Relaxed crystal structures

AlO(NO3) (I-4), relaxed in r2SCAN+rVV10:
{"group": "I-4", "cell": {"a": 12.019, "c": 3.638}, "sites": [["Al", "8g", 0.0442, 0.1168, 0.2418], ["N", "8g", 0.2742, 0.1121, 0.042], ["O", "8g", 0.0984, 0.9629, 0.2582], ["O", "8g", 0.1943, 0.1641, 0.2053], ["O", "8g", 0.2532, 0.0332, 0.8129], ["O", "8g", 0.3683, 0.1388, 0.0996]]}

BNO4 (Pbcm), relaxed in r2SCAN+rVV10:
{"group": "Pbcm", "cell": {"a": 4.297, "b": 12.068, "c": 4.82}, "sites": [["B", "4c", 0.205, 0.25, 0], ["N", "4d", 0.1314, 0.6099, 0.25], ["O", "4d", 0.3117, 0.5354, 0.25], ["O", "4d", 0.3627, 0.2608, 0.25], ["O", "8e", 0.0319, 0.6495, 0.0178]]}

BNO4 (P21), relaxed in r2SCAN+rVV10:
{"group": "P2_1", "cell": {"a": 4.512, "b": 4.353, "c": 7.548, "beta": 109.55}, "sites": [["B", "2a", 0.4328, 0.3144, 0.0577], ["N", "2a", 0.192, 0.3551, 0.3068], ["O", "2a", 0.2646, 0.1803, 0.1627], ["O", "2a", 0.4701, 0.6227, 0.0542], ["O", "2a", 0.9644, 0.2561, 0.3355], ["O", "2a", 0.3657, 0.558, 0.3807]]}

BNO4 (P212121), relaxed in r2SCAN+rVV10:
{"group": "P2_12_12_1", "cell": {"a": 4.356, "b": 7.978, "c": 8.34}, "sites": [["B", "4a", 1.0102, 0.2635, 0.0716], ["N", "4a", 0.1299, 0.3034, 0.3456], ["O", "4a", 0.8925, 0.2973, 0.2226], ["O", "4a", 0.319, 0.2465, 0.0563], ["O", "4a", 0.2038, 0.4419, 0.3831], ["O", "4a", 0.2083, 0.1704, 0.3959]]}

BNO4 (P21), relaxed in r2SCAN+rVV10:
{"group": "P2_1", "cell": {"a": 7.473, "b": 8.29, "c": 7.371, "beta": 101.06}, "sites": [["B", "2a", 0.1034, 0.1558, 0.9093], ["B", "2a", -0.0432, 0.4046, 0.9438], ["B", "2a", 0.1558, 0.3865, 0.7258], ["N", "2a", 0.3633, 0.6233, 0.7941], ["N", "2a", 0.2441, 0.4139, 0.4217], ["N", "2a", 0.3543, 0.9909, 0.6582], ["O", "2a", 0.1383, -0.003, 0.9527], ["O", "2a", -0.0072, 0.2472, -0.002], ["O", "2a", 0.1824, 0.2203, 0.7731], ["O", "2a", 0.0127, 0.4642, 0.7925], ["O", "2a", 0.3391, 0.4649, 0.8126], ["O", "2a", 0.1104, 0.4128, 0.5173], ["O", "2a", 0.2707, 0.6946, 0.6633], ["O", "2a", 0.4824, 0.6842, 0.9091], ["O", "2a", 0.385, 0.3386, 0.4815], ["O", "2a", 0.216, 0.4917, 0.2796], ["O", "2a", 0.4461, 0.9878, 0.7966], ["O", "2a", 0.266, 0.9995, 0.517]]}

AlAsO4 (P-62c), relaxed in r2SCAN+rVV10:
{"group": "P-62c", "cell": {"a": 10.106, "c": 5.869}, "sites": [["Al", "6h", 0.1778, 0.3668, 0.25], ["As", "6h", 0.3646, 0.1775, 0.25], ["O", "6h", 0.2063, 0.0041, 0.25], ["O", "6h", 0.3159, 0.3127, 0.25], ["O", "12i", 0.1959, 0.4641, 0.5097]]}

BNO4 (Cc), relaxed in r2SCAN+rVV10:
{"group": "Cc", "cell": {"a": 8.65, "b": 11.367, "c": 8.777, "beta": 104.45}, "sites": [["B", "4a", 0.0102, 0.09, 0.1613], ["B", "4a", -0.0062, 0.017, 0.4084], ["B", "4a", -0.0332, 0.2248, 0.3603], ["N", "4a", 0.8259, 0.4016, 0.2643], ["N", "4a", 0.091, 0.3552, 0.584], ["N", "4a", 0.984, 0.3067, 0.9238], ["O", "4a", 0.0127, 0.0785, 1.0066], ["O", "4a", 0.0178, 0.996, 0.2609], ["O", "4a", 0.0091, 0.2028, 0.2146], ["O", "4a", 0.2957, 0.0925, 0.6225], ["O", "4a", 0.9503, 0.1245, 0.4495], ["O", "4a", 0.0996, 0.3092, 0.4458], ["O", "4a", -0.0093, 0.3178, 0.6471], ["O", "4a", 0.812, 0.2937, 0.3291], ["O", "4a", -0.1355, 0.4823, 0.3562], ["O", "4a", 0.1873, 0.4325, 0.6351], ["O", "4a", 0.8601, 0.2741, 0.8742], ["O", "4a", 0.1069, 0.3396, -0.0202]]}

BNO4 (P21/c), relaxed in r2SCAN+rVV10:
{"group": "P2_1/c", "cell": {"a": 8.883, "b": 11.193, "c": 8.523, "beta": 90.6}, "sites": [["B", "4e", 0.8078, 0.3478, 0.3838], ["B", "4e", 0.7919, 0.256, 0.136], ["B", "4e", 0.7383, 0.4653, 0.1562], ["N", "4e", 0.5697, 0.639, 0.1804], ["N", "4e", 0.8403, 0.5851, 0.9391], ["N", "4e", 0.7381, 0.5759, 0.5963], ["O", "4e", 0.8154, 0.3436, 0.5448], ["O", "4e", 0.8284, 0.2484, 0.293], ["O", "4e", 0.7823, 0.4577, 0.3188], ["O", "4e", 0.4928, 0.6646, 0.2924], ["O", "4e", 0.7295, 0.3564, 0.0748], ["O", "4e", 0.8563, 0.5511, 0.0871], ["O", "4e", 0.7469, 0.5334, 0.856], ["O", "4e", 0.5835, 0.522, 0.1471], ["O", "4e", 0.6306, 0.7102, 0.0933], ["O", "4e", 0.9198, 0.6665, 0.8954], ["O", "4e", 0.6184, 0.5453, 0.5849], ["O", "4e", 0.8553, 0.6108, 0.5775]]}

BNO4 (P21/c), relaxed in r2SCAN+rVV10:
{"group": "P2_1/c", "cell": {"a": 10.275, "b": 10.575, "c": 8.451, "beta": 111.93}, "sites": [["B", "4e", 0.805, 0.2537, 0.2562], ["B", "4e", 0.8174, 0.3545, 0.0153], ["B", "4e", 0.7461, 0.4738, 0.2115], ["N", "4e", 0.5734, 0.6485, 0.1073], ["N", "4e", 0.7278, 0.592, 0.7799], ["N", "4e", 0.8432, 0.5833, 0.4902], ["O", "4e", 0.8427, 0.2509, 0.6165], ["O", "4e", 0.8267, 0.1478, 0.3572], ["O", "4e", 0.8503, 0.5663, 0.3377], ["O", "4e", 0.4651, 0.695, 0.106], ["O", "4e", 0.7406, 0.3571, 0.2881], ["O", "4e", 0.7872, 0.4689, 0.0684], ["O", "4e", 0.6171, 0.5558, 0.7332], ["O", "4e", 0.5989, 0.5303, 0.1664], ["O", "4e", 0.6593, 0.7023, 0.0613], ["O", "4e", 0.8338, 0.6357, 0.8461], ["O", "4e", 0.7458, 0.5359, 0.5203], ["O", "4e", 0.9346, 0.6485, 0.5897]]}
